Relaxed structures from a DFT study of Au on Zr's site in HfZrO4 (P-1)

They can include metastable forms and reference structures, such as a clean host or a free molecule. Learned potentials proposed many of the starting structures, and made any amorphous part.

A periodic cell (AuHf12O48Zr11, charge -1), relaxed in r2SCAN:
72
Lattice="-6.0065 5.1987 -5.2178 -6.0416 -5.2094 -5.2139 -3.3502 0.0228 10.493" pbc="T T T"
O -8.44 -0.787 -6.901
Hf -7.337 -2.417 -6.277
Hf -7.285 2.855 -6.306
O -9.08 1.924 -6.09
Au -9.935 0.157 -6.008
O -10.96 -1.405 -5.296
O -6.273 -3.936 -5.151
O -6.266 1.278 -5.1
O -11.36 1.251 -5.047
O -8.109 -1.771 -4.374
O -8.069 3.488 -4.406
Hf -9.818 -2.869 -4.087
Hf -9.76 2.453 -4.081
Zr -6.898 -0.244 -3.675
Zr -12.077 -0.261 -3.633
O -8.612 0.899 -3.401
O -5.445 3.695 -2.769
O -10.46 -1.37 -2.692
O -5.28 -1.342 -2.69
O -6.028 -3.737 -2.606
O -5.824 1.271 -2.458
O -10.94 1.358 -2.45
O -7.638 -0.9 -1.771
O -2.451 -0.827 -1.777
O -12.757 -0.861 -1.723
O -7.643 4.322 -1.742
Zr -9.374 0.215 -1.485
Zr -4.224 0.203 -1.489
Zr -14.501 0.255 -1.47
Hf -6.449 -2.419 -1.114
Hf -6.462 2.797 -1.118
O -8.203 -3.454 -0.772
O -8.18 1.727 -0.78
O -3.043 1.759 -0.801
O -10.034 -1.272 -0.073
O -4.901 -1.294 -0.078
O -10.495 1.286 0.15
O -5.356 1.254 0.144
O -7.208 -1.771 0.849
O -7.197 3.441 0.841
O -12.339 -1.778 0.887
Hf -8.955 -2.79 1.127
Hf -8.931 2.387 1.117
Zr -6.041 -0.231 1.542
Zr -11.248 -0.164 1.581
Zr -0.806 -0.193 1.586
O -12.898 0.879 1.673
O -7.768 -4.329 1.813
O -2.653 0.822 1.806
O -7.775 0.858 1.812
O -4.447 -1.349 2.532
O -9.531 3.871 2.529
O -9.602 -1.348 2.566
O -10.073 -3.826 2.757
O -10.055 1.4 2.77
O -4.944 1.361 2.765
O -6.748 -0.85 3.472
Zr -8.499 0.226 3.746
Zr -3.341 0.231 3.737
Hf -5.591 -2.379 4.18
Hf -5.561 2.811 4.19
O -7.333 -3.394 4.403
O -7.295 1.753 4.438
O -4.002 -1.27 5.142
O -9.078 3.961 5.144
O -9.139 -1.254 5.182
O -4.478 1.291 5.371
O -6.322 -1.721 6.077
Hf -8.06 -2.83 6.396
Hf -8.04 2.387 6.369
Zr -5.138 -0.209 6.778
O -6.865 0.882 7.071

A periodic cell (AuHf12O48Zr11, charge +1), relaxed in r2SCAN:
72
Lattice="-6.0065 5.1987 -5.2178 -6.0416 -5.2094 -5.2139 -3.3502 0.0228 10.493" pbc="T T T"
O -8.433 -0.87 -7.019
Au -10.179 0.083 -6.974
Hf -7.346 -2.451 -6.274
Hf -7.384 2.754 -6.344
O -9.179 1.619 -6.051
O -10.917 -1.108 -5.398
O -6.283 -3.936 -5.059
O -6.252 1.252 -5.132
O -11.549 1.448 -4.893
O -8.148 3.401 -4.482
O -8.102 -1.758 -4.406
Hf -9.823 -2.8 -4.115
Hf -9.888 2.348 -4.099
Zr -12.051 -0.15 -3.676
Zr -6.94 -0.22 -3.694
O -8.656 0.874 -3.407
O -10.478 -1.355 -2.732
O -5.36 -1.382 -2.71
O -5.223 3.852 -2.727
O -5.819 1.4 -2.515
O -5.776 -3.943 -2.405
O -10.939 1.343 -2.404
O -7.636 4.285 -1.852
O -12.782 -0.881 -1.752
O -7.633 -0.879 -1.781
O -2.53 -0.904 -1.8
Zr -9.335 0.225 -1.489
Zr -4.244 0.23 -1.518
Zr -14.5 0.2 -1.447
Hf -6.451 2.835 -1.062
Hf -6.456 -2.402 -1.016
O -8.189 -3.486 -0.777
O -8.155 1.752 -0.769
O -3.053 1.758 -0.814
O -10.02 -1.289 -0.104
O -4.912 -1.226 -0.095
O -5.359 1.345 0.127
O -10.468 1.283 0.167
O -12.345 -1.715 0.837
O -7.282 -1.677 0.818
O -7.161 3.49 0.814
Hf -8.939 -2.833 1.115
Hf -8.896 2.406 1.123
Zr -0.959 -0.27 1.48
Zr -11.065 -0.238 1.505
Zr -6.029 -0.208 1.539
O -12.841 0.917 1.839
O -7.745 0.903 1.843
O -2.624 0.881 1.778
O -7.806 -4.323 1.864
O -9.592 -1.367 2.54
O -4.458 -1.36 2.52
O -9.564 3.834 2.548
O -4.912 1.356 2.747
O -10.093 -3.863 2.799
O -10.061 1.344 2.752
O -6.76 -0.891 3.455
Zr -8.477 0.222 3.744
Zr -3.353 0.22 3.722
Hf -5.553 2.829 4.139
Hf -5.577 -2.383 4.178
O -7.263 1.734 4.449
O -7.291 -3.484 4.509
O -4 -1.271 5.139
O -9.124 -1.287 5.163
O -9.165 3.903 5.155
O -4.475 1.284 5.369
O -6.327 -1.736 6.074
Hf -7.997 2.372 6.306
Hf -8.065 -2.748 6.357
Zr -5.124 -0.214 6.784
O -6.866 0.87 7.049

A periodic cell (AuHf12O48Zr11, charge -3), relaxed in r2SCAN:
72
Lattice="-6.0065 5.1987 -5.2178 -6.0416 -5.2094 -5.2139 -3.3502 0.0228 10.493" pbc="T T T"
O -8.399 -1.115 -7.186
Hf -7.305 -2.447 -6.3
Hf -7.337 2.848 -6.282
O -9.098 1.947 -6.052
Au -9.776 0.044 -5.838
O -11.02 -1.454 -5.197
O -6.23 -3.985 -5.143
O -6.263 1.266 -5.09
O -8.072 -1.798 -4.366
O -8.084 3.513 -4.398
Hf -9.816 2.38 -4.151
Hf -9.823 -2.855 -4.083
Zr -12.026 -0.185 -3.715
Zr -6.899 -0.248 -3.659
Zr -6.818 4.989 -3.632
O -8.554 0.956 -3.327
O -5.451 3.693 -2.765
O -10.425 -1.354 -2.68
O -5.265 -1.341 -2.701
O -6.017 -3.743 -2.604
O -10.915 1.313 -2.419
O -5.811 1.273 -2.443
O -12.751 -0.853 -1.788
O -7.632 -0.895 -1.783
O -2.462 -0.823 -1.797
O -7.646 4.332 -1.737
Zr -14.484 0.232 -1.487
Zr -9.348 0.217 -1.46
Zr -4.229 0.215 -1.479
Hf -6.43 -2.441 -1.091
Hf -6.457 2.818 -1.086
O -8.235 -3.429 -0.802
O -3.023 1.714 -0.759
O -8.146 1.718 -0.739
O -10.072 -1.267 -0.066
O -4.893 -1.241 -0.089
O -10.468 1.308 0.153
O -5.368 1.252 0.15
O -5.674 -3.647 0.37
O -12.395 -1.751 0.787
O -7.308 -1.615 0.793
O -7.263 3.514 0.825
Hf -8.936 -2.783 1.111
Hf -8.923 2.393 1.131
Zr -6.04 -0.232 1.533
Zr -11.257 -0.215 1.583
O -12.874 0.883 1.645
O -7.812 -4.332 1.81
O -2.656 0.82 1.816
O -7.741 0.922 1.856
O -9.419 -1.361 2.545
O -4.463 -1.381 2.518
O -9.555 3.861 2.53
O -10.085 -3.846 2.757
O -10.074 1.364 2.798
O -4.939 1.366 2.757
O -6.717 -0.838 3.48
Zr -8.494 0.212 3.745
Zr -3.345 0.234 3.73
Hf -5.575 -2.388 4.176
Hf -5.574 2.831 4.158
O -7.326 -3.395 4.379
O -7.296 1.747 4.427
O -4.008 -1.257 5.135
O -9.084 3.938 5.136
O -9.134 -1.264 5.182
O -4.493 1.298 5.365
O -6.323 -1.72 6.071
Hf -8.057 -2.85 6.403
Hf -8.048 2.393 6.359
Zr -5.141 -0.205 6.766
O -6.856 0.903 7.066

A periodic cell (AuHf12O48Zr11, charge -2, atomic moments summing to 1 μB), relaxed in r2SCAN:
72
Lattice="-6.0065 5.1987 -5.2178 -6.0416 -5.2094 -5.2139 -3.3502 0.0228 10.493" pbc="T T T"
O -8.36 -0.871 -6.995
Hf -7.323 -2.422 -6.29
Hf -7.315 2.854 -6.291
Au -9.952 0.126 -6.094
O -9.094 1.997 -6.077
O -11.019 -1.443 -5.216
O -6.26 -3.955 -5.148
O -6.269 1.27 -5.098
O -11.474 1.339 -4.986
O -8.098 -1.777 -4.374
O -8.056 3.487 -4.372
Hf -9.829 -2.85 -4.096
Hf -9.773 2.425 -4.12
Zr -12.063 -0.241 -3.66
Zr -6.899 -0.249 -3.668
Zr -6.808 5 -3.626
O -8.612 0.892 -3.397
O -5.436 3.695 -2.755
O -10.448 -1.362 -2.677
O -5.273 -1.346 -2.69
O -6.016 -3.739 -2.606
O -5.826 1.273 -2.452
O -10.931 1.343 -2.436
O -7.627 -0.898 -1.767
O -2.435 -0.784 -1.769
O -12.751 -0.85 -1.728
O -7.635 4.338 -1.727
Zr -14.498 0.246 -1.47
Zr -9.362 0.212 -1.477
Zr -4.227 0.209 -1.486
Hf -6.428 -2.439 -1.092
Hf -6.459 2.808 -1.09
O -8.213 -3.442 -0.789
O -8.175 1.727 -0.77
O -3.053 1.773 -0.806
O -10.044 -1.27 -0.067
O -4.896 -1.27 -0.079
O -5.365 1.236 0.143
O -10.49 1.288 0.149
O -7.226 -1.737 0.844
O -12.343 -1.792 0.876
O -7.246 3.467 0.856
Hf -8.942 -2.795 1.119
Hf -8.938 2.388 1.126
Zr -6.038 -0.234 1.54
Zr -11.244 -0.188 1.582
O -12.899 0.856 1.641
O -7.786 -4.337 1.815
O -2.657 0.819 1.801
O -7.768 0.87 1.823
O -9.506 -1.357 2.544
O -4.448 -1.361 2.524
O -9.544 3.873 2.532
O -10.079 -3.828 2.752
O -10.06 1.392 2.777
O -4.944 1.366 2.759
O -6.728 -0.834 3.487
Zr -8.499 0.22 3.746
Zr -3.338 0.23 3.73
Hf -5.584 -2.383 4.179
Hf -5.566 2.815 4.185
O -7.336 -3.384 4.386
O -7.303 1.761 4.428
O -4.006 -1.267 5.139
O -9.13 -1.261 5.188
O -9.075 3.956 5.153
O -4.482 1.288 5.363
O -6.312 -1.736 6.091
Hf -8.054 -2.842 6.396
Hf -8.049 2.389 6.369
Zr -5.142 -0.203 6.774
O -6.877 0.874 7.058

A periodic cell (AuHf12O48Zr11, atomic moments summing to 0.9 μB), relaxed in r2SCAN:
72
Lattice="-6.0065 5.1987 -5.2178 -6.0416 -5.2094 -5.2139 -3.3502 0.0228 10.493" pbc="T T T"
O -8.422 -0.877 -7.008
Au -10.177 0.068 -6.966
Hf -7.341 -2.44 -6.277
Hf -7.376 2.781 -6.327
O -9.107 1.77 -5.997
O -10.934 -1.154 -5.406
O -6.277 -3.929 -5.065
O -6.253 1.253 -5.118
O -11.525 1.442 -4.895
O -8.106 -1.759 -4.41
O -8.122 3.456 -4.441
Hf -9.831 -2.8 -4.12
Hf -9.846 2.356 -4.113
Zr -12.042 -0.164 -3.695
Zr -6.927 -0.238 -3.681
O -8.64 0.871 -3.398
O -5.407 3.719 -2.797
O -10.474 -1.353 -2.733
O -5.345 -1.41 -2.704
O -5.827 1.302 -2.483
O -5.792 -3.956 -2.411
O -10.931 1.34 -2.406
O -12.777 -0.877 -1.764
O -7.642 -0.909 -1.783
O -2.503 -0.87 -1.806
O -7.666 4.302 -1.812
Zr -14.499 0.206 -1.46
Zr -9.34 0.218 -1.487
Zr -4.237 0.224 -1.509
Hf -6.458 2.829 -1.091
Hf -6.44 -2.421 -1.023
O -8.187 -3.482 -0.77
O -8.163 1.742 -0.773
O -3.048 1.756 -0.814
O -10.031 -1.287 -0.097
O -4.911 -1.224 -0.094
O -5.359 1.337 0.13
O -10.474 1.28 0.171
O -12.363 -1.716 0.846
O -7.272 -1.682 0.815
O -7.171 3.486 0.808
Hf -8.934 -2.827 1.113
Hf -8.9 2.407 1.119
Zr -0.931 -0.258 1.501
Zr -11.083 -0.238 1.524
Zr -6.028 -0.209 1.536
O -7.793 -4.32 1.849
O -12.829 0.922 1.843
O -7.75 0.899 1.835
O -2.628 0.9 1.799
O -9.571 -1.362 2.537
O -4.461 -1.354 2.516
O -9.555 3.851 2.52
O -4.933 1.367 2.748
O -10.084 -3.851 2.789
O -10.054 1.357 2.762
O -6.761 -0.889 3.454
Zr -8.48 0.226 3.743
Zr -3.357 0.23 3.719
Hf -5.567 2.834 4.145
Hf -5.575 -2.384 4.168
O -7.272 1.74 4.436
O -7.291 -3.479 4.495
O -4.01 -1.273 5.131
O -9.144 3.928 5.126
O -9.12 -1.281 5.17
O -4.477 1.291 5.368
O -6.329 -1.731 6.068
Hf -8.028 2.362 6.318
Hf -8.054 -2.774 6.365
Zr -5.128 -0.211 6.776
O -6.868 0.875 7.048

A periodic cell (AuHf12O48Zr11, charge -3), relaxed in r2SCAN:
72
Lattice="-6.0065 5.1987 -5.2178 -6.0416 -5.2094 -5.2139 -3.3502 0.0228 10.493" pbc="T T T"
Au -9.647 1.091 -7.33
O -8.453 -1.016 -7.143
Hf -7.376 -2.396 -6.327
Hf -7.315 2.856 -6.217
O -8.857 1.689 -5.659
O -6.312 -3.961 -5.196
O -10.991 -1.369 -5.177
O -6.215 1.266 -5.037
O -11.453 1.408 -4.928
O -8.116 -1.723 -4.399
O -8.105 3.553 -4.352
Hf -9.85 -2.779 -4.12
Hf -9.826 2.384 -4.024
Zr -11.994 -0.205 -3.706
Zr -6.934 -0.221 -3.637
O -8.601 0.925 -3.252
O -5.45 3.732 -2.756
O -6.139 -3.673 -2.664
O -5.308 -1.309 -2.712
O -10.417 -1.331 -2.642
O -5.806 1.311 -2.419
O -10.929 1.355 -2.382
O -2.498 -0.895 -1.784
O -7.615 -0.887 -1.716
O -12.727 -0.817 -1.712
O -7.643 4.36 -1.713
Zr -4.244 0.209 -1.474
Zr -14.476 0.252 -1.465
Zr -9.336 0.237 -1.404
Hf -6.41 -2.449 -1.058
Hf -6.404 2.883 -1.042
O -8.198 -3.434 -0.759
O -3.049 1.728 -0.787
O -8.152 1.761 -0.718
O -4.859 -1.282 -0.077
O -10.038 -1.277 -0.042
O -5.372 1.246 0.148
O -10.502 1.298 0.198
O -12.306 -1.858 0.858
O -7.221 -1.708 0.869
O -7.256 3.515 0.875
Hf -8.921 -2.811 1.139
O -13.163 0.632 1.206
Hf -8.925 2.412 1.151
Zr -6.03 -0.206 1.549
Zr -11.226 -0.285 1.555
Zr -0.829 -0.185 1.577
O -7.79 -4.354 1.808
O -7.749 0.895 1.835
O -2.683 0.862 1.823
O -9.464 -1.339 2.529
O -4.466 -1.337 2.565
O -9.549 3.897 2.551
O -10.102 -3.83 2.733
O -10.02 1.404 2.821
O -4.959 1.398 2.752
O -6.7 -0.769 3.515
Zr -3.337 0.257 3.726
Zr -8.488 0.247 3.755
Hf -5.6 -2.362 4.187
Hf -5.564 2.826 4.166
O -7.412 -3.257 4.263
O -7.309 1.79 4.427
O -4.022 -1.259 5.164
O -9.168 -1.247 5.17
O -9.094 3.936 5.154
O -4.475 1.282 5.355
O -6.344 -1.763 6.087
Hf -8.144 -2.772 6.29
Hf -8.044 2.401 6.404
Zr -5.137 -0.215 6.787
O -6.868 0.864 7.069

A periodic cell (AuHf24O96Zr23, charge -1), relaxed in r2SCAN:
144
Lattice="4.2063 -10.4216 -5.2528 -4.2767 -10.3946 5.2606 -6.9153 -0.0147 -10.4522" pbc="T T T"
Zr -3.525 -10.626 -14.133
O -2.684 -8.956 -13.106
O -4.294 -6.115 -12.264
O -4.351 -11.304 -12.242
Hf -3.165 -12.826 -11.613
Hf -3.106 -7.641 -11.615
O -4.886 -13.892 -11.268
Au -0.601 -10.263 -11.293
O -4.855 -8.682 -11.266
O -6.745 -16.895 -10.563
O -1.616 -11.83 -10.575
O -6.72 -11.699 -10.558
O -6.69 -6.502 -10.559
O -6.659 -1.293 -10.583
O -2.02 -9.172 -10.33
O -3.923 -17.356 -9.65
O -3.909 -12.172 -9.658
O -3.859 -6.993 -9.648
Hf -5.629 -13.239 -9.362
Hf -5.592 -8.037 -9.369
Hf -0.439 -7.97 -9.362
Hf -5.602 -2.843 -9.362
Hf -5.661 -18.471 -9.339
Zr -7.846 -15.854 -8.919
Zr -2.736 -15.853 -8.948
Zr -2.74 -10.684 -8.909
Zr -7.832 -10.641 -8.917
Zr -2.701 -5.451 -8.95
Zr -7.819 -5.446 -8.919
O 0.716 -9.513 -8.684
O -4.428 -4.372 -8.664
O -4.449 -14.733 -8.65
O -4.434 -9.555 -8.647
O -1.122 -11.777 -7.967
O -1.089 -6.562 -7.963
O -6.356 -1.508 -8.007
O -6.233 -16.934 -7.94
O -6.247 -11.774 -7.946
O -6.233 -6.594 -7.947
O -6.76 -14.255 -7.703
O -1.609 -14.261 -7.724
O -6.743 -9.071 -7.711
O -1.6 -9.056 -7.728
O -6.733 -3.937 -7.7
O 1.704 -11.29 -7.05
O -3.398 -16.435 -7
O -8.547 -11.276 -6.982
O -3.432 -11.298 -7.007
O -8.542 -6.078 -7.006
O -3.401 -6.101 -7.021
Zr -0.022 -10.192 -6.759
Zr -5.171 -15.396 -6.731
Zr -5.18 -10.197 -6.717
Zr -5.14 -5.006 -6.734
Hf -2.228 -17.972 -6.337
Hf -7.395 -12.802 -6.283
Hf -2.258 -12.812 -6.298
Hf -7.39 -7.6 -6.295
Hf -2.238 -7.609 -6.31
O -4.023 -18.892 -6.112
O 1.164 -8.668 -6.06
O -9.129 -8.619 -6.072
O -9.112 -13.883 -6.024
O -3.985 -13.863 -6.016
O -3.955 -8.686 -6.024
O -3.937 -3.477 -6.029
O -5.836 -16.898 -5.315
O -0.683 -16.884 -5.342
O -5.837 -11.687 -5.318
O -0.694 -11.689 -5.346
O -5.794 -6.498 -5.329
O -0.671 -6.488 -5.347
O -6.299 -14.342 -5.089
O -1.16 -14.327 -5.109
O -6.285 -9.128 -5.104
O -1.149 -9.137 -5.115
O -6.262 -3.951 -5.093
O -1.129 -3.931 -5.111
O -3.002 -17.331 -4.411
O -8.135 -12.2 -4.36
O -3.017 -12.149 -4.402
O 2.124 -12.139 -4.445
O -2.985 -6.959 -4.408
O 2.139 -6.956 -4.443
O -2.975 -1.763 -4.397
Hf -4.752 -13.208 -4.114
Hf 0.43 -13.209 -4.145
Hf -4.718 -8.028 -4.134
Hf 0.433 -8.042 -4.144
Hf -4.691 -2.855 -4.113
Zr -1.82 -15.813 -3.695
Zr -7.057 -10.579 -3.674
Zr -1.815 -10.634 -3.7
Zr -1.78 -5.443 -3.701
O -8.702 -9.539 -3.583
O 1.554 -9.569 -3.454
O -3.562 -14.723 -3.414
O 1.567 -14.748 -3.449
O -3.554 -9.546 -3.424
O -3.515 -4.355 -3.422
O -0.249 -16.973 -2.731
O -5.398 -11.769 -2.686
O -0.244 -11.771 -2.725
O -0.206 -6.575 -2.729
O -5.327 -6.548 -2.718
O -0.759 -19.462 -2.52
O -5.867 -14.263 -2.467
O -0.732 -14.257 -2.486
O -0.74 -9.053 -2.492
O -5.851 -9.022 -2.491
O -0.694 -3.85 -2.492
O -2.549 -16.479 -1.784
O -2.548 -11.284 -1.776
O -2.505 -6.077 -1.778
O -7.59 -11.191 -1.668
Zr -4.275 -15.383 -1.494
Zr 0.849 -15.397 -1.516
Zr -4.29 -10.191 -1.511
Zr 0.868 -10.183 -1.529
Zr -4.232 -4.972 -1.495
Zr 0.891 -4.991 -1.522
Hf -1.376 -18.006 -1.081
Hf -1.366 -12.793 -1.074
Hf -1.351 -7.602 -1.074
Hf -1.325 -2.369 -1.066
Hf -6.484 -12.811 -1.039
O -3.089 -13.865 -0.782
O -3.085 -8.664 -0.801
O -3.051 -3.45 -0.801
O -4.921 -11.684 -0.073
O -0.304 -19.546 0.065
O -0.285 -14.331 0.128
O -5.407 -9.118 0.123
O -0.261 -9.129 0.123
O -0.249 -3.932 0.117
O -2.113 -12.153 0.836
O -2.1 -6.957 0.825
Hf -3.833 -13.219 1.126
Hf -3.822 -8.021 1.107
Zr -6.053 -10.623 1.552
O -2.67 -14.741 1.816
O -2.661 -9.547 1.793
O -4.474 -11.755 2.528
Zr -3.374 -10.164 3.736

A periodic cell (AuHf24O96Zr23, charge +1), relaxed in r2SCAN:
144
Lattice="4.2063 -10.4216 -5.2528 -4.2767 -10.3946 5.2606 -6.9153 -0.0147 -10.4522" pbc="T T T"
Zr -3.647 -10.665 -14.201
O -2.44 -9.162 -12.887
O -4.322 -11.318 -12.302
O -4.319 -6.108 -12.268
Au -0.841 -10.333 -12.246
Hf -3.165 -12.793 -11.545
Hf -3.132 -7.627 -11.5
O -4.875 -13.884 -11.272
O -4.87 -8.692 -11.262
O -1.582 -11.531 -10.664
O -6.739 -16.906 -10.569
O -6.714 -11.702 -10.575
O -6.724 -6.5 -10.574
O -6.694 -1.294 -10.562
O -2.205 -8.979 -10.171
O -3.936 -17.358 -9.666
O -3.872 -12.157 -9.663
O -3.952 -6.896 -9.666
Hf -5.667 -18.383 -9.377
Hf -5.62 -13.23 -9.376
Hf -0.54 -8.081 -9.371
Hf -5.635 -8.018 -9.372
Hf -5.558 -2.848 -9.417
Zr -2.728 -15.834 -8.953
Zr -2.721 -10.576 -8.956
Zr -7.882 -15.844 -8.918
Zr -7.852 -10.639 -8.933
Zr -7.843 -5.431 -8.94
Zr -2.696 -5.441 -8.949
O -4.464 -14.753 -8.672
O 0.683 -9.557 -8.671
O -4.48 -9.534 -8.654
O -4.415 -4.322 -8.656
O -6.261 -11.774 -7.957
O -1.145 -11.781 -8.005
O -1.134 -6.595 -7.968
O -6.257 -6.545 -7.955
O -6.13 -1.353 -7.952
O -6.314 -17.01 -7.944
O -6.762 -14.268 -7.724
O -1.643 -14.277 -7.742
O -1.606 -9.086 -7.678
O -6.769 -9.046 -7.718
O -6.737 -3.804 -7.743
O -3.481 -16.534 -7.058
O -8.568 -11.293 -7.012
O -3.439 -11.284 -7.026
O 1.697 -11.31 -7.049
O -8.568 -6.084 -7.015
O -3.425 -6.076 -7.019
Zr -5.161 -10.182 -6.757
Zr -0.029 -10.208 -6.751
Zr -5.153 -4.973 -6.753
Zr -5.189 -15.401 -6.743
Hf -2.318 -18.05 -6.352
Hf -7.387 -12.804 -6.316
Hf -2.277 -12.804 -6.342
Hf -7.387 -7.583 -6.313
Hf -2.254 -7.599 -6.313
O -4.111 -19.201 -6.062
O -9.103 -13.881 -6.019
O -3.986 -13.896 -6.041
O -9.093 -8.688 -5.98
O -3.979 -8.663 -6.033
O 1.167 -8.696 -6.039
O -3.958 -3.446 -6.043
O -0.751 -16.931 -5.375
O -0.709 -11.711 -5.363
O -5.857 -16.863 -5.326
O -5.803 -11.698 -5.343
O -5.826 -6.467 -5.336
O -0.681 -6.491 -5.348
O -1.188 -14.367 -5.127
O -6.313 -14.323 -5.099
O -6.292 -9.129 -5.11
O -1.157 -9.14 -5.1
O -6.266 -3.877 -5.113
O -1.146 -3.938 -5.125
O -3.089 -17.41 -4.498
O 2.12 -6.942 -4.458
O -3.019 -12.169 -4.424
O 2.101 -12.166 -4.449
O -8.14 -12.115 -4.415
O -3.002 -6.949 -4.414
O -2.969 -1.759 -4.421
Hf 0.37 -13.246 -4.161
Hf 0.403 -8.023 -4.151
Hf -4.723 -13.256 -4.139
Hf -4.714 -8.016 -4.135
Hf -4.689 -2.808 -4.133
Zr -1.866 -15.885 -3.744
Zr -6.855 -10.655 -3.745
Zr -1.83 -10.643 -3.714
Zr -1.81 -5.432 -3.704
O -3.582 -14.779 -3.446
O 1.556 -14.739 -3.446
O -8.638 -9.494 -3.408
O -3.566 -9.546 -3.43
O 1.597 -9.522 -3.442
O -3.55 -4.327 -3.436
O -0.269 -16.979 -2.749
O -5.381 -11.785 -2.715
O -0.242 -11.777 -2.744
O -5.373 -6.575 -2.72
O -0.229 -6.567 -2.736
O -0.761 -19.472 -2.484
O -5.864 -14.271 -2.475
O -0.765 -14.273 -2.514
O -5.86 -9.071 -2.496
O -0.72 -9.063 -2.498
O -0.713 -3.857 -2.511
O -2.582 -16.529 -1.827
O -7.592 -11.265 -1.779
O -2.548 -11.293 -1.794
O -2.541 -6.086 -1.797
Zr -4.285 -15.407 -1.508
Zr 0.827 -15.384 -1.537
Zr -4.268 -10.192 -1.496
Zr 0.853 -10.187 -1.523
Zr -4.273 -4.989 -1.508
Zr 0.877 -5.001 -1.535
Hf -1.404 -18.009 -1.085
Hf -1.377 -12.806 -1.09
Hf -1.368 -7.596 -1.087
Hf -1.345 -2.402 -1.096
Hf -6.481 -12.845 -1.029
O -3.097 -13.885 -0.801
O -3.084 -8.675 -0.796
O -3.068 -3.475 -0.803
O -4.928 -11.692 -0.093
O -0.278 -14.331 0.112
O -5.413 -9.136 0.129
O -0.28 -9.128 0.113
O -0.238 -3.93 0.098
O -0.303 -19.523 0.157
O -2.123 -12.149 0.811
O -2.129 -6.934 0.808
Hf -3.843 -13.213 1.107
Hf -3.838 -8.022 1.099
Zr -6.069 -10.623 1.549
O -2.682 -14.729 1.811
O -2.666 -9.526 1.817
O -4.474 -11.76 2.528
Zr -3.379 -10.181 3.736
